Relaxed point defects in Ga2Se5 (C2/m)

Each is one defect in a periodic cell, named by the atoms that it adds and removes. Nearby atoms may have rearranged, and its site needn't be the most stable one. Unless it was free, the lattice is the bulk crystal's, which may come from another functional.

One interstitial Br atom (BrGa16Se40, charge -1), loosely relaxed in r2SCAN+rVV10:
57
Lattice="5.3023 -7.5619 -7.4072 -5.3023 -7.5619 7.4072 -12.459 0 0.0406" pbc="T T T"
Se -2.675 -7.514 -6.425
Ga -7.697 -9.561 -4.817
Se -5.111 -9.46 -4.453
Ga -7.812 -5.717 -4.462
Se -5.318 -5.666 -4.46
Ga -1.716 -7.51 -4.279
Se 0.719 -7.452 -4.287
Se -8.151 -11.298 -3.078
Se -8.111 -7.729 -3.121
Ga -5.684 -11.325 -2.996
Ga -5.669 -7.615 -2.983
Se -8.163 -3.842 -2.888
Ga -5.695 -3.797 -2.924
Se -1.997 -9.443 -2.795
Ga 0.507 -9.411 -2.822
Se -2.11 -5.581 -2.777
Ga 0.381 -5.674 -2.678
Se -10.42 -1.166 -1.08
Se -4.663 -11.355 -0.871
Se -4.631 -7.577 -0.879
Se -10.942 -13.112 -0.755
Se -4.622 -3.718 -0.84
Se -10.869 -9.584 -0.737
Se -10.892 -6.197 -0.695
Se -10.804 -3.632 -0.376
Se -6.231 -9.473 0.004
Se -6.238 -1.875 -0.005
Se -6.369 -13.238 0.069
Se -0.233 -11.344 0.067
Se -6.325 -5.684 0.056
Se -0.419 -7.645 0.174
Se -0.488 -2.897 0.258
Se -1.77 -13.289 0.856
Se -7.959 -7.54 0.894
Se -1.919 -5.859 0.87
Se -7.87 -3.788 0.949
Se -7.936 -11.316 0.982
Se -1.983 -9.59 1.003
Br -2.7 -1.55 1.311
Ga -13.103 -5.636 2.834
Se -10.657 -9.481 2.925
Se -4.485 -7.456 2.899
Se -10.594 -5.642 2.863
Ga -13.153 -9.482 2.994
Ga -6.94 -7.519 3.004
Se -4.441 -3.748 3.037
Ga -6.886 -11.304 3.081
Ga -6.902 -3.738 3.075
Se -4.409 -11.375 3.182
Se -13.42 -7.495 4.4
Ga -10.98 -7.523 4.38
Ga -4.698 -9.31 4.473
Ga -4.841 -5.625 4.5
Se -7.199 -9.384 4.579
Se -7.332 -5.654 4.554
Se -9.974 -7.519 6.496
Se -17.667 -7.577 7.39

One interstitial Br atom (BrGa16Se40, charge +1), loosely relaxed in r2SCAN+rVV10:
57
Lattice="5.3023 -7.5619 -7.4072 -5.3023 -7.5619 7.4072 -12.459 0 0.0406" pbc="T T T"
Se -2.704 -7.535 -6.387
Se 0.875 -7.567 -4.497
Ga -7.764 -9.377 -4.427
Se -5.289 -9.448 -4.428
Ga -7.667 -5.666 -4.412
Se -5.193 -5.68 -4.394
Ga -1.592 -7.528 -4.326
Se -8.207 -11.341 -3.019
Ga 0.567 -9.444 -2.966
Ga 0.655 -5.679 -2.986
Se -8.14 -3.788 -2.953
Ga -5.714 -11.343 -2.918
Ga -5.617 -7.568 -2.875
Se -8.102 -7.52 -2.875
Ga -5.655 -3.783 -2.913
Se -1.915 -9.433 -2.805
Se -1.815 -5.632 -2.776
Se -10.414 -5.715 -1.025
Se -10.39 -1.813 -1.05
Se -10.622 -13.227 -0.938
Se -10.613 -9.417 -0.934
Se -4.686 -11.337 -0.812
Se -4.662 -7.563 -0.751
Se -4.753 -3.777 -0.777
Se -11.498 -3.75 -0.281
Se -12.059 -11.353 -0.083
Se -12.445 -14.967 0.062
Se -6.345 -13.23 0.09
Se -6.36 -9.457 0.089
Se -12.417 -7.749 0.059
Se -6.36 -5.674 0.125
Se -6.363 -1.885 0.11
Br -1.848 -3.888 0.658
Se -1.466 -13.139 0.785
Se -1.48 -9.524 0.809
Se -7.997 -11.341 0.993
Se -8.019 -7.579 1.014
Se -8.014 -3.77 0.986
Se -1.823 -1.318 0.979
Se -1.883 -6.337 1.056
Se -4.354 -11.34 2.904
Se -4.462 -7.546 2.913
Se -4.47 -3.775 2.94
Ga -6.847 -11.342 3.041
Ga -12.966 -9.462 3.013
Se -10.493 -9.445 3.014
Ga -13.078 -5.773 3.026
Se -10.607 -5.68 2.974
Ga -6.923 -7.586 3.087
Ga -6.937 -3.768 3.07
Ga -4.653 -9.439 4.419
Ga -4.752 -5.668 4.443
Ga -10.899 -7.562 4.541
Se -7.125 -9.49 4.633
Se -13.385 -7.624 4.576
Se -7.234 -5.67 4.601
Se -9.944 -7.547 6.665

One interstitial Br atom (BrGa16Se40, atomic moments summing to 0.7 μB), loosely relaxed in r2SCAN+rVV10:
57
Lattice="5.3023 -7.5619 -7.4072 -5.3023 -7.5619 7.4072 -12.459 0 0.0406" pbc="T T T"
Se -2.672 -7.523 -6.452
Ga -7.742 -9.543 -4.762
Se -5.173 -9.457 -4.447
Ga -7.804 -5.71 -4.441
Se -5.32 -5.668 -4.443
Ga -1.726 -7.512 -4.308
Se 0.712 -7.426 -4.279
Se -8.176 -11.312 -3.061
Se -8.139 -7.693 -3.079
Ga -5.704 -11.332 -2.983
Ga -5.691 -7.605 -2.961
Se -8.168 -3.832 -2.878
Ga -5.683 -3.792 -2.913
Se -2.001 -9.448 -2.822
Ga 0.502 -9.4 -2.83
Se -2.141 -5.569 -2.809
Ga 0.322 -5.639 -2.725
Se -10.434 -1.317 -1.086
Se -4.662 -11.348 -0.87
Se -4.615 -7.595 -0.88
Se -10.878 -13.256 -0.789
Se -10.829 -9.501 -0.765
Se -10.86 -6.055 -0.76
Se -4.582 -3.71 -0.844
Se -10.828 -3.655 -0.079
Se -0.093 -11.344 0.034
Se -6.227 -9.483 0.013
Se -6.198 -1.871 -0.014
Se -6.377 -13.235 0.051
Se -6.262 -5.696 0.077
Se -0.428 -7.638 0.176
Se -0.576 -2.913 0.302
Se -1.699 -13.239 0.826
Se -7.966 -11.317 0.937
Se -1.862 -9.616 0.928
Se -7.955 -7.518 0.87
Se -1.937 -5.909 0.888
Se -7.82 -3.784 0.926
Br -2.695 -1.462 1.324
Se -10.651 -9.474 2.935
Se -4.477 -7.488 2.899
Ga -13.129 -5.66 2.867
Se -10.621 -5.652 2.88
Ga -6.935 -11.289 3.042
Ga -13.133 -9.489 3.011
Ga -6.948 -7.522 2.983
Se -4.422 -3.749 3.045
Se -4.44 -11.356 3.146
Ga -6.889 -3.745 3.064
Se -13.439 -7.525 4.424
Ga -10.99 -7.535 4.4
Ga -4.761 -9.325 4.452
Se -7.315 -5.661 4.54
Ga -4.83 -5.641 4.481
Se -7.247 -9.383 4.561
Se -9.955 -7.497 6.495
Se -17.693 -7.576 7.38
